Relaxed surfaces of La9In3O2 (P-3m1)

Miller indices refer to the conventional cell with roughly a = 7.2 Å, c = 8.9 Å. A slab's termination, or an adsorbate's site, needn't be the most stable one. Unless it was free, the lattice is the bulk crystal's, which may come from another functional.

A (0001) slab (12 In, 36 La and 8 O atoms), relaxed in r2SCAN:
56
Lattice="7.2076 0 0 0 12.5779 0 0 0 30.4523" pbc="T T F"
La 1.815 1.082 7.799
La 5.392 1.082 7.799
La 1.789 7.371 7.799
La 5.419 7.371 7.799
La 3.604 4.22 7.91
La 0 10.509 7.91
In 0 4.2 7.99
In 3.604 10.489 7.99
O 3.604 2.062 9.324
O 0 8.35 9.324
In 0 0.017 10.734
In 3.604 6.306 10.734
La 1.812 3.147 10.792
La 5.396 3.147 10.792
La 0 6.287 10.779
La 1.792 9.436 10.792
La 5.416 9.436 10.792
La 3.604 12.576 10.779
O 0 4.224 12.212
O 3.604 10.512 12.212
La 0 2.135 13.719
La 3.604 8.424 13.719
In 3.604 2.068 13.753
La 1.786 5.194 13.751
La 5.421 5.194 13.751
In 0 8.357 13.753
La 1.818 11.483 13.751
La 5.39 11.483 13.751
La 1.818 1.011 16.701
La 5.39 1.011 16.701
In 0 4.137 16.699
La 3.604 4.07 16.734
La 1.786 7.3 16.701
La 5.421 7.3 16.701
La 0 10.359 16.734
In 3.604 10.426 16.699
O 3.604 1.981 18.241
O 0 8.27 18.241
La 1.792 3.058 19.661
La 5.416 3.058 19.661
La 0 6.207 19.674
In 3.604 6.187 19.718
La 1.812 9.347 19.661
La 5.396 9.347 19.661
In 0 12.476 19.718
La 3.604 12.496 19.674
O 0 4.143 21.129
O 3.604 10.432 21.129
La 0 1.985 22.542
In 3.604 2.004 22.462
In 0 8.293 22.462
La 3.604 8.274 22.542
La 1.789 5.122 22.653
La 5.419 5.122 22.653
La 1.815 11.411 22.653
La 5.392 11.411 22.653

A (10-11) slab (6 In, 18 La and 4 O atoms, net moment 1.9 μB), relaxed in r2SCAN with the first 14 atoms held:
28
Lattice="7.2076 0 0 3.6038 10.8394 0 0 0 23.5295" pbc="T T F"
O 7.208 10.803 10.397
La 1.827 1.798 10.494
La 5.38 1.798 10.494
La 1.827 5.441 10.456
La 5.38 5.441 10.456
La 5.406 9.04 10.475
La 9.01 9.04 10.475
O 3.604 7.276 10.553
La 3.604 0.025 12.977
In 7.208 0.014 13.051
In 3.604 3.626 13.056
La 7.208 3.615 13.13
La 3.604 7.24 13.053
In 7.208 7.24 13.053
La 7.208 3.61 7.659
La 3.604 0.018 7.93
La 3.604 7.226 7.985
In 3.604 3.617 8.228
In 7.208 7.211 8.243
In 7.208 0.022 8.252
La 1.741 1.927 15.572
La 5.467 1.927 15.572
La 5.417 5.441 15.582
La 8.999 5.441 15.582
O 3.604 7.201 15.634
La 5.355 8.982 15.554
La 9.06 8.982 15.554
O 7.208 3.703 15.759

A (01-11) slab (6 In, 18 La and 4 O atoms), relaxed in r2SCAN:
28
Lattice="7.2076 0 0 -3.6038 10.937 0 0 0 25.8615" pbc="T T F"
La 3.02 1.682 8.26
La 3.465 10.247 8.791
O 0.969 1.44 8.994
In -0.157 9.508 9.019
La -1.912 6.644 9.485
La 1.607 6.625 9.531
La -0.112 3.326 10.101
In 3.489 3.867 10.521
O -0.153 5.947 11.124
La 5.208 0.551 11.421
La 1.431 0.544 11.514
In 3.379 8.428 12
La -0.224 8.415 12.173
La 1.639 5.488 12.943
La 5.243 5.507 12.919
La 3.379 2.579 13.688
In -0.225 2.566 13.861
La -2.172 10.451 14.348
La 1.604 10.443 14.441
O 3.451 5.048 14.737
In -0.115 7.128 15.34
La 3.492 7.668 15.76
La 5.211 4.369 16.33
La 1.692 4.351 16.376
In 3.447 1.486 16.843
O -2.635 9.554 16.868
La -0.139 0.748 17.071
La -0.584 9.313 17.601

A (01-14) slab (30 In, 90 La and 20 O atoms), relaxed in r2SCAN:
140
Lattice="14.4967 0 0 7.3374 26.5071 0 0 0 26.1245" pbc="T T F"
La 11.133 21.716 8.135
La 18.382 21.716 8.135
La 4.18 3.164 8.151
La 11.428 3.164 8.151
In 7.484 21.82 8.369
In 14.732 21.82 8.369
La 7.339 5.623 8.748
La 14.587 5.623 8.748
O 6.225 3.392 8.834
O 13.473 3.392 8.834
O 7.364 7.914 8.887
O 14.612 7.914 8.887
La 5.583 13.536 8.912
La 9.262 13.496 8.929
La 12.831 13.536 8.912
La 16.51 13.496 8.929
La 9.449 24.589 9.004
La 16.697 24.589 9.004
La 12.863 24.695 9.096
La 20.112 24.695 9.096
In 3.717 6.137 9.226
In 10.965 6.137 9.226
La 11.015 16.501 9.492
La 18.263 16.501 9.492
La 7.402 1.497 9.726
La 14.651 1.497 9.726
In 7.424 16.334 9.752
In 14.673 16.334 9.752
La 5.566 8.89 9.853
La 9.157 8.882 9.903
La 12.815 8.89 9.853
La 16.405 8.882 9.903
In 3.719 0.903 10.365
In 10.968 0.903 10.365
La 5.696 19.534 10.419
La 12.944 19.534 10.419
O 11.057 14.183 10.506
O 18.305 14.183 10.506
La 9.286 19.585 10.482
La 16.535 19.585 10.482
In 7.395 11.756 11.175
In 14.644 11.756 11.175
La 1.933 3.966 11.426
La 9.181 3.966 11.426
La 3.787 11.77 11.406
La 11.035 11.77 11.406
In 11.107 22.618 11.417
In 18.356 22.618 11.417
La 5.848 4.009 11.495
La 13.096 4.009 11.495
La 7.484 22.559 11.485
La 14.732 22.559 11.485
O 3.777 9.334 11.678
O 11.025 9.334 11.678
La 9.261 14.744 12.219
La 16.509 14.744 12.219
La 5.582 14.754 12.232
La 12.831 14.754 12.232
O 7.437 20.082 12.183
O 14.686 20.082 12.183
La 3.809 6.888 12.435
In 7.455 6.937 12.405
La 11.058 6.888 12.435
In 14.704 6.937 12.405
La 9.258 25.653 12.565
La 12.911 25.66 12.564
La 16.507 25.653 12.565
La 20.16 25.66 12.564
La 7.458 17.677 13.052
In 11.064 17.677 13.054
La 14.706 17.677 13.052
In 18.312 17.677 13.054
La 5.613 9.684 13.567
La 9.19 9.692 13.555
La 12.862 9.684 13.567
La 16.438 9.692 13.555
In 7.445 1.902 13.73
In 14.693 1.902 13.73
La 3.802 1.953 13.702
La 11.05 1.953 13.702
O 7.417 15.277 13.924
O 14.666 15.277 13.924
La 9.281 20.613 13.892
La 12.852 20.597 13.876
La 16.529 20.613 13.892
La 20.1 20.597 13.876
O 11.079 26.012 14.455
O 18.328 26.012 14.455
La 5.836 4.822 14.618
La 13.084 4.822 14.618
La 7.447 12.801 14.625
La 14.696 12.801 14.625
La 1.917 4.883 14.71
La 9.165 4.883 14.71
In 3.817 12.74 14.698
In 11.066 12.74 14.698
La 11.075 23.574 14.715
La 18.324 23.574 14.715
In 7.437 23.588 14.942
In 14.686 23.588 14.942
La 9.255 15.773 15.641
La 16.503 15.773 15.641
O 11.079 21.162 15.607
O 18.327 21.162 15.607
La 5.665 15.823 15.674
La 12.913 15.823 15.674
In 3.74 7.951 15.762
In 10.989 7.951 15.762
La 9.225 26.455 16.225
La 16.473 26.455 16.225
La 12.881 26.447 16.273
La 20.129 26.447 16.273
La 7.424 7.332 16.388
La 14.672 7.332 16.388
In 7.438 19.01 16.355
In 14.687 19.01 16.355
La 11.035 18.844 16.619
La 18.283 18.844 16.619
In 3.699 2.694 16.91
In 10.948 2.694 16.91
La 5.552 10.675 17.045
La 12.801 10.675 17.045
La 9.366 10.774 17.078
La 16.615 10.774 17.078
O 7.341 0.916 17.241
O 14.589 0.916 17.241
La 9.287 21.84 17.19
La 12.858 21.81 17.201
La 16.536 21.84 17.19
La 20.106 21.81 17.201
O 6.219 5.433 17.258
O 13.468 5.433 17.258
La 7.322 3.204 17.378
La 14.57 3.204 17.378
In 7.418 13.543 17.745
In 14.667 13.543 17.745
La 4.179 5.674 17.961
La 11.427 5.674 17.961
La 3.829 13.644 17.979
La 11.077 13.644 17.979

A (02-21) slab (24 In, 72 La and 16 O atoms), relaxed in r2SCAN with the first 56 atoms held:
112
Lattice="14.4967 0 0 -3.7302 18.8163 0 0 0 26.0673" pbc="T T F"
O 0.005 0.039 10.774
O 7.253 0.039 10.774
O 0.003 12.445 10.863
O 7.251 12.445 10.863
La 0.041 2.05 12.296
In 3.665 2.05 12.296
La 7.289 2.05 12.296
In 10.913 2.05 12.296
La 1.801 5.189 12.305
La 5.519 5.165 12.339
La 9.05 5.189 12.305
La 12.768 5.165 12.339
In 0.003 8.323 12.294
La 3.638 8.335 12.327
In 7.252 8.323 12.294
La 10.886 8.335 12.327
La -1.824 11.459 12.296
La 1.8 11.459 12.296
La 5.424 11.459 12.296
La 9.048 11.459 12.296
La -0.039 14.582 12.264
In 3.596 14.595 12.297
La 7.21 14.582 12.264
In 10.844 14.595 12.297
La 1.798 17.729 12.286
La 9.046 17.729 12.286
La -1.92 17.752 12.252
La 5.328 17.752 12.252
O 3.597 10.472 13.728
O 10.845 10.472 13.728
O 0.076 4.062 13.817
O 7.324 4.062 13.817
La 1.873 3.076 15.249
La 5.497 3.076 15.249
La 9.121 3.076 15.249
La 12.745 3.076 15.249
La 0.035 6.2 15.218
La 7.283 6.2 15.218
La 1.871 9.346 15.24
La 9.12 9.346 15.24
La -1.847 9.369 15.206
La 5.402 9.369 15.206
In 0.008 12.484 15.249
La 3.632 12.484 15.249
In 7.256 12.484 15.249
La 10.88 12.484 15.249
In -3.654 18.756 15.248
In 3.595 18.756 15.248
In 3.669 6.212 15.251
In 10.918 6.212 15.251
La -1.856 15.622 15.259
La 1.862 15.599 15.293
La 5.393 15.622 15.259
La 9.111 15.599 15.293
La -0.019 18.768 15.281
La 7.229 18.768 15.281
O 3.645 2.007 8.414
O 10.893 2.007 8.414
O -0.059 8.403 8.366
O 7.19 8.403 8.366
La 1.783 7.367 9.094
La 9.031 7.367 9.094
La 5.47 0.907 9.222
La 12.718 0.907 9.222
La 1.786 0.985 9.23
La 9.034 0.985 9.23
La 3.704 4.092 9.193
La 10.952 4.092 9.193
La 5.447 7.292 9.228
La 12.695 7.292 9.228
La -0.087 10.523 9.24
La 7.161 10.523 9.24
La 1.73 13.567 9.288
La 8.978 13.567 9.288
La -1.899 13.61 9.447
La 5.349 13.61 9.447
La 3.614 16.606 9.437
La 10.863 16.606 9.437
In 0.032 4.149 9.491
In 7.281 4.149 9.491
In 3.571 10.439 9.522
In 10.819 10.439 9.522
In -0.037 16.659 9.535
In 7.212 16.659 9.535
O 3.64 2.076 16.726
O 10.888 2.076 16.726
O 3.698 14.51 16.775
O 10.947 14.51 16.775
In 0.09 4.115 18.007
In 7.338 4.115 18.007
In 3.643 10.404 18.002
In 10.891 10.404 18.002
In -0.03 16.641 18.023
In 7.219 16.641 18.023
La 5.555 1.001 18.103
La 12.804 1.001 18.103
La 5.306 7.283 18.135
La 12.554 7.283 18.135
La -0.015 10.473 18.086
La 7.233 10.473 18.086
La 3.74 4.111 18.234
La 10.988 4.111 18.234
La 2.038 7.25 18.205
La 9.287 7.25 18.205
La 1.822 13.44 18.165
La 9.07 13.44 18.165
La 3.589 16.635 18.206
La 10.837 16.635 18.206
La 1.943 0.992 18.259
La 9.192 0.992 18.259
La -1.846 13.498 18.281
La 5.402 13.498 18.281

A (03-31) slab (18 In, 54 La and 12 O atoms, net moment 5.7 μB), relaxed in r2SCAN with the first 30 atoms held:
84
Lattice="7.2076 0 0 -3.6038 27.4551 0 0 0 28.5727" pbc="T T F"
In 0 20.302 12.25
La 3.604 20.302 12.25
O 3.604 9.795 12.609
La -1.827 23.44 12.614
La 1.827 23.44 12.614
In 3.604 26.57 12.931
La 0 26.619 12.988
La 1.802 2.248 13.268
La 5.406 2.248 13.268
La 0 5.332 13.549
In 3.604 5.381 13.606
La 1.827 8.511 13.923
La 5.38 8.511 13.923
O 3.604 22.156 13.928
In 0 11.649 14.286
La 3.604 11.649 14.286
O 3.604 1.142 14.645
La -1.827 14.788 14.65
La 1.827 14.788 14.65
In 3.604 17.918 14.967
La 0 17.967 15.024
La -1.802 21.051 15.304
La 1.802 21.051 15.304
La 3.604 24.135 15.585
In 0 24.184 15.641
O 3.604 13.504 15.964
La -1.777 27.314 15.959
La 1.777 27.314 15.959
In 0 2.997 16.322
La 3.604 2.997 16.322
La 0 10.016 8.354
La 1.759 13.268 8.433
La 5.448 13.268 8.433
O 0 20.726 8.391
In 3.604 10.458 8.508
La 3.604 16.347 8.982
In 0 16.419 9.031
La -1.823 19.553 9.079
La 1.823 19.553 9.079
La 0 22.765 9.33
In 3.604 22.72 9.717
O 0 11.981 9.768
La -1.917 25.876 9.9
La 1.917 25.876 9.9
La 0 1.562 10.219
In 3.604 1.522 10.413
La 1.787 4.647 10.539
La 5.42 4.647 10.539
O 3.604 18.484 10.512
La 3.604 7.867 10.845
In 0 7.798 11.012
La 1.786 10.936 11.28
La 5.422 10.936 11.28
La 0 13.978 11.477
In 3.604 14.018 11.504
O 0 3.401 11.888
La -1.835 17.155 11.869
La 1.835 17.155 11.869
La 1.826 6.122 16.7
La 5.381 6.122 16.7
O 0 19.904 16.683
La 0 9.258 16.915
In 3.604 9.269 17.039
La 1.764 12.422 17.369
La 5.444 12.422 17.369
In 0 15.586 17.483
La 3.604 15.559 17.616
La -1.794 18.651 18.047
La 1.794 18.651 18.047
O 3.604 4.835 18.062
In 3.604 21.777 18.156
La 0 21.725 18.393
La -1.616 24.871 18.631
La 1.616 24.871 18.631
O 0 11.223 18.688
In 3.604 0.588 18.84
La 0 0.495 19.225
La 1.818 3.701 19.46
La 5.389 3.701 19.46
In 0 6.948 19.532
La 3.604 6.876 19.656
La 1.737 9.915 19.849
La 5.471 9.915 19.849
O 0 2.538 20.171

A (10-13) slab (24 In, 72 La and 16 O atoms, net moment 1.2 μB), relaxed in r2SCAN:
112
Lattice="7.2076 0 0 0 41.5584 0 0 0 26.4001" pbc="T T F"
La 3.604 0.387 7.946
In 0 41.518 8.265
La 1.852 26.513 8.366
La 5.356 26.513 8.366
La 1.919 5.704 8.502
La 5.289 5.704 8.502
O 0 37.482 8.687
La 3.604 32.881 8.816
O 3.604 16.613 8.881
La 1.827 38.788 8.919
La 5.381 38.788 8.919
La 0 12.076 8.983
In 0 32.536 9.062
In 3.604 11.721 9.217
La 1.723 17.807 9.16
La 5.485 17.807 9.16
La 0 3.143 9.336
La 3.604 24.041 9.423
In 0 23.976 9.72
O 3.604 40.467 9.787
In 3.604 3.115 9.858
La 1.846 29.904 9.946
La 5.362 29.904 9.946
La 1.772 9.073 10.067
La 5.435 9.073 10.067
O 0 19.337 10.058
La 0 35.777 10.207
La 3.604 14.873 10.421
In 3.604 35.884 10.551
In 0 15.118 10.715
La 1.718 20.981 10.912
La 5.49 20.981 10.912
O 3.604 31.518 10.876
O 0 10.682 11.008
La 1.823 0.259 11.105
La 5.385 0.259 11.105
In 3.604 27.015 11.271
In 0 6.176 11.386
La 0 27.065 11.374
La 3.604 6.208 11.521
La 1.806 33.037 11.851
La 5.401 33.037 11.851
La 1.788 12.184 12.023
La 5.419 12.184 12.023
La 3.604 39.009 12.056
In 0 38.972 12.187
In 3.604 18.238 12.344
La 0 18.233 12.401
O 0 34.7 12.525
O 3.604 13.839 12.708
La 1.746 24.2 12.663
La 5.462 24.2 12.663
La 1.83 3.408 12.854
La 5.377 3.408 12.854
In 0 30.22 13.137
La 3.604 30.229 13.142
La 0 9.37 13.258
In 3.604 9.379 13.263
La 1.773 36.192 13.546
La 5.434 36.192 13.546
La 1.858 15.399 13.737
La 5.349 15.399 13.737
O 0 25.761 13.692
O 3.604 4.899 13.876
La 3.604 21.366 13.999
In 0 21.361 14.056
In 3.604 0.628 14.213
La 0 0.59 14.344
La 1.815 27.415 14.377
La 5.392 27.415 14.377
La 1.798 6.562 14.549
La 5.41 6.562 14.549
La 0 33.391 14.879
La 3.604 12.534 15.026
In 3.604 33.424 15.014
In 0 12.584 15.129
La 1.781 39.34 15.295
La 5.427 39.34 15.295
O 3.604 28.917 15.392
O 0 8.082 15.524
La 1.886 18.619 15.488
La 5.322 18.619 15.488
In 3.604 24.481 15.685
In 0 3.715 15.849
La 0 24.726 15.979
La 3.604 3.822 16.193
O 3.604 20.262 16.342
La 1.831 30.526 16.333
La 5.376 30.526 16.333
La 1.758 9.695 16.454
La 5.45 9.695 16.454
In 0 36.484 16.542
O 0 40.691 16.613
In 3.604 15.623 16.68
La 0 15.558 16.977
La 3.604 36.456 17.064
La 1.881 21.792 17.24
La 5.326 21.792 17.24
In 0 27.878 17.183
In 3.604 7.063 17.338
La 3.604 27.523 17.417
La 1.777 0.811 17.481
La 5.43 0.811 17.481
O 0 22.986 17.519
La 0 6.719 17.584
O 3.604 2.117 17.713
La 1.685 33.895 17.898
La 5.523 33.895 17.898
La 1.752 13.086 18.034
La 5.455 13.086 18.034
In 3.604 39.64 18.135
La 0 39.212 18.454

A (01-15) slab (18 In, 54 La and 12 O atoms), relaxed in r2SCAN with the first 36 atoms held:
84
Lattice="7.2076 0 0 3.6038 32.758 0 0 0 25.8781" pbc="T T F"
La 1.802 3.027 11.233
La 5.406 3.027 11.233
La 1.827 13.969 11.24
La 5.38 13.969 11.24
La 5.38 24.842 11.225
La 9.035 24.842 11.225
O 7.208 30.384 11.167
O 7.208 8.427 11.299
In 3.604 6.053 12.086
La 7.208 6.053 12.086
La 3.604 16.896 12.1
In 7.208 16.97 12.086
In 3.604 27.894 12.086
La 7.208 27.968 12.071
O 7.208 3.679 12.873
La 1.802 9.08 12.939
La 5.406 9.08 12.939
La 5.431 20.022 12.947
La 8.984 20.022 12.947
La 5.431 30.895 12.931
La 8.984 30.895 12.931
O 3.604 14.48 13.005
In 3.604 1.189 13.792
La 7.208 1.263 13.778
La 3.604 12.106 13.792
In 7.208 12.106 13.792
La 7.208 22.949 13.807
In 3.604 23.023 13.792
La 1.777 4.19 14.638
La 5.431 4.19 14.638
O 3.604 9.732 14.579
La 1.802 15.133 14.645
La 5.406 15.133 14.645
O 7.208 20.533 14.711
La 5.38 26.075 14.653
La 9.035 26.075 14.653
La 1.826 1.772 7.99
La 5.372 1.781 7.989
La 7.53 23.763 8.017
La 3.474 26.312 8.484
O 3.524 28.621 8.463
La 3.598 4.843 8.635
O 9.586 24.061 8.631
In 7.206 4.665 8.769
La 7.215 15.834 8.82
In 7.092 26.845 8.935
In 3.602 16.011 8.999
La 8.942 29.681 9.348
La 5.307 29.666 9.408
La 1.802 7.863 9.541
La 5.403 7.857 9.542
La 5.483 18.834 9.467
La 8.93 18.844 9.469
O 3.601 2.413 9.561
La 3.535 22.291 9.789
In 10.793 32.75 10.332
La 7.206 10.848 10.362
La 3.589 0.008 10.531
In 3.603 10.786 10.514
In 7.171 21.716 10.52
La 7.192 18.152 15.347
In 7.207 7.374 15.364
In 7.171 29.201 15.358
La 3.602 7.311 15.516
In 3.585 18.167 15.546
La 3.534 28.626 16.089
La 1.799 10.302 16.336
La 5.405 10.296 16.337
O 7.205 15.746 16.317
La 5.483 32.083 16.411
La 8.93 32.073 16.409
La 8.942 21.236 16.53
La 5.307 21.251 16.471
In 7.206 2.148 16.879
In 7.092 24.072 16.943
La 3.611 2.325 17.059
In 3.603 13.494 17.11
La 7.202 13.316 17.243
O 9.586 26.857 17.247
O 3.524 22.296 17.415
La 3.474 24.605 17.394
La 5.43 16.387 17.888
La 8.976 16.378 17.889
La 7.53 27.154 17.861

A (01-13) slab (12 In, 36 La and 8 O atoms), relaxed in r2SCAN with the first 22 atoms held:
56
Lattice="7.2076 0 0 3.6038 20.932 0 0 0 26.3215" pbc="T T F"
O 7.208 8.164 11.436
La 5.431 18.678 11.369
La 8.984 18.678 11.369
In 3.604 5.694 11.826
La 7.208 5.694 11.826
O 7.208 3.224 12.215
La 5.38 13.642 12.282
La 9.035 13.642 12.282
In 3.604 0.617 12.716
La 7.208 0.692 12.714
La 1.802 8.541 13.161
La 5.406 8.541 13.161
La 3.604 16.39 13.608
In 7.208 16.465 13.605
La 1.777 3.44 14.04
La 5.431 3.44 14.04
O 3.604 13.858 14.106
La 3.604 11.388 14.496
In 7.208 11.388 14.496
O 3.604 8.917 14.886
La 5.431 19.336 14.952
La 8.984 19.336 14.952
La 3.86 17.978 7.995
La 3.617 5.039 8.121
O 6.006 18.135 8.515
In 7.2 5.277 8.592
La 5.262 12.997 8.837
La 9.251 12.959 8.792
La 7.084 20.122 8.798
O 3.601 3.039 8.972
In 10.779 20.899 9.395
La 7.14 16.263 9.537
La 1.787 8.022 9.614
La 5.43 8.041 9.611
In 3.558 15.639 10.163
La 5.417 2.743 10.406
La 1.758 2.757 10.376
In 3.614 10.799 10.951
La 7.223 10.783 11.07
La 3.619 6.298 15.251
In 7.218 6.283 15.371
La 5.362 14.324 15.946
La 9.021 14.339 15.916
In 7.162 1.443 16.158
La 1.826 9.041 16.711
La 5.391 9.06 16.708
La 3.537 0.818 16.784
In 3.572 17.115 16.927
O 7.205 14.043 17.349
La 1.658 4.084 17.485
La 5.647 4.122 17.53
La 7.084 17.892 17.524
In 3.596 11.805 17.73
O 6.006 19.878 17.807
La 7.221 12.042 18.201
La 3.86 20.036 18.326

A (10-10) slab (12 In, 36 La and 8 O atoms), relaxed in r2SCAN with the first 18 atoms held:
56
Lattice="11.4228 0 0 2.317 11.2799 0 0 0 27.0949" pbc="T T F"
In 2.292 1.845 11.99
O 5.767 4.743 11.97
La 11.432 4.673 11.955
In 9.162 7.485 11.99
La 6.879 10.312 11.955
O 12.637 10.383 11.97
La 5.709 2.377 12.997
La 3.466 5.103 13.021
La 12.579 8.017 12.997
La 10.336 10.743 13.021
In 9.149 2.77 14.074
La 6.872 5.59 14.074
In 4.596 8.41 14.074
La 2.319 11.23 14.074
La 3.409 0.437 15.126
La 10.279 6.077 15.126
La 1.165 3.163 15.15
La 8.035 8.803 15.15
La 9.038 2.725 7.963
La 4.485 8.365 7.963
In 0.218 0.159 8.209
In 7.088 5.799 8.209
La 1.14 3.345 8.78
La 8.01 8.985 8.78
La 3.487 0.443 8.911
La 10.357 6.083 8.911
O 10.271 3.679 9.806
La 4.721 3.852 9.823
O 5.718 9.32 9.806
La 11.591 9.492 9.823
In 6.895 0.937 10.015
In 2.342 6.577 10.015
La 10.327 1.427 10.999
La 8.061 4.227 11.003
La 5.774 7.067 10.999
La 3.508 9.866 11.003
La 6.855 0.981 15.931
La 2.299 6.62 15.93
In 4.544 3.701 16.165
In 11.413 9.342 16.166
O 1.149 0.837 16.279
O 8.018 6.478 16.278
La 10.193 1.326 17.173
La 7.985 4.06 17.187
La 5.638 6.965 17.172
La 3.431 9.698 17.186
In 11.504 4.686 18.074
In 6.951 10.324 18.076
O 7.95 1.719 18.215
O 3.393 7.355 18.213
La 2.109 1.602 18.395
La 8.973 7.247 18.395
La 5.662 2.184 18.986
La 3.322 5.066 19.012
La 12.532 7.824 18.987
La 10.193 10.709 19.013

A (20-21) slab (24 In, 72 La and 16 O atoms), relaxed in r2SCAN:
112
Lattice="14.4967 0 0 3.437 18.8721 0 0 0 26.5042" pbc="T T F"
La 3.658 1.007 7.725
La 10.907 1.007 7.725
La 5.291 10.761 8.098
La 9.072 10.76 8.113
La 12.539 10.761 8.098
La 16.32 10.76 8.113
In 7.274 1.368 8.257
In 14.522 1.368 8.257
O 3.558 9.032 8.348
O 10.806 9.032 8.348
La 3.496 16.779 8.786
La 10.745 16.779 8.786
La 1.75 7.413 8.914
La 5.368 7.419 8.93
La 8.998 7.413 8.914
La 12.616 7.419 8.93
In 7.11 16.921 9.172
In 14.358 16.921 9.172
O 7.204 5.709 9.411
O 14.453 5.709 9.411
La 7.144 13.575 9.634
La 14.393 13.575 9.634
La 5.491 3.933 9.658
La 12.739 3.933 9.658
La 1.747 3.969 9.683
La 8.996 3.969 9.683
In 3.532 13.225 9.849
In 10.781 13.225 9.849
In 7.183 9.757 10.783
In 14.431 9.757 10.783
La 1.829 0.374 10.872
La 5.498 0.358 10.901
La 9.078 0.374 10.872
La 12.746 0.358 10.901
La 3.575 9.832 10.941
La 10.824 9.832 10.941
O 3.497 17.394 11.1
O 10.745 17.394 11.1
In 3.586 6.359 11.718
In 10.835 6.359 11.718
La 5.278 15.704 11.781
La 8.965 15.7 11.766
La 12.526 15.704 11.781
La 16.213 15.7 11.766
La 7.203 6.296 11.898
La 14.451 6.296 11.898
O 7.124 14.003 12.096
O 14.372 14.003 12.096
In 7.262 2.877 12.682
In 14.511 2.877 12.682
La 5.438 12.229 12.689
La 12.686 12.229 12.689
La 8.9 12.256 12.679
La 16.148 12.256 12.679
La 3.632 2.909 12.799
La 10.881 2.909 12.799
La 3.477 18.049 13.705
La 10.726 18.049 13.705
La 1.672 8.729 13.815
La 5.458 8.702 13.825
La 8.92 8.729 13.815
La 12.706 8.702 13.825
In 7.096 18.081 13.822
In 14.344 18.081 13.822
O 7.234 6.955 14.408
O 14.482 6.955 14.408
La 7.155 14.661 14.606
La 14.403 14.661 14.606
La 1.832 5.253 14.723
La 5.393 5.258 14.738
La 9.08 5.253 14.723
La 12.641 5.258 14.738
In 3.523 14.599 14.787
In 10.772 14.599 14.787
O 3.613 3.564 15.405
O 10.861 3.564 15.405
La 1.843 1.712 15.633
La 5.423 1.728 15.604
La 9.092 1.712 15.633
La 12.672 1.728 15.604
La 3.534 11.125 15.563
La 10.783 11.125 15.563
In 7.175 11.201 15.722
In 14.423 11.201 15.722
In 3.577 7.732 16.656
In 10.826 7.732 16.656
La 5.362 16.989 16.822
La 8.867 17.024 16.846
La 12.611 16.989 16.822
La 16.116 17.024 16.846
La 7.214 7.383 16.871
La 14.462 7.383 16.871
O 7.154 15.249 17.093
O 14.402 15.249 17.093
In 7.248 4.037 17.332
In 14.496 4.037 17.332
La 5.36 13.544 17.59
La 8.99 13.539 17.574
La 12.608 13.544 17.59
La 16.239 13.539 17.574
La 3.613 4.179 17.718
La 10.862 4.179 17.718
In 3.647 0.718 18.247
In 10.895 0.718 18.247
O 3.552 11.926 18.156
O 10.8 11.926 18.156
La 5.286 10.198 18.391
La 9.067 10.197 18.406
La 12.535 10.198 18.391
La 16.315 10.197 18.406
La 7.263 1.078 18.779
La 14.511 1.078 18.779
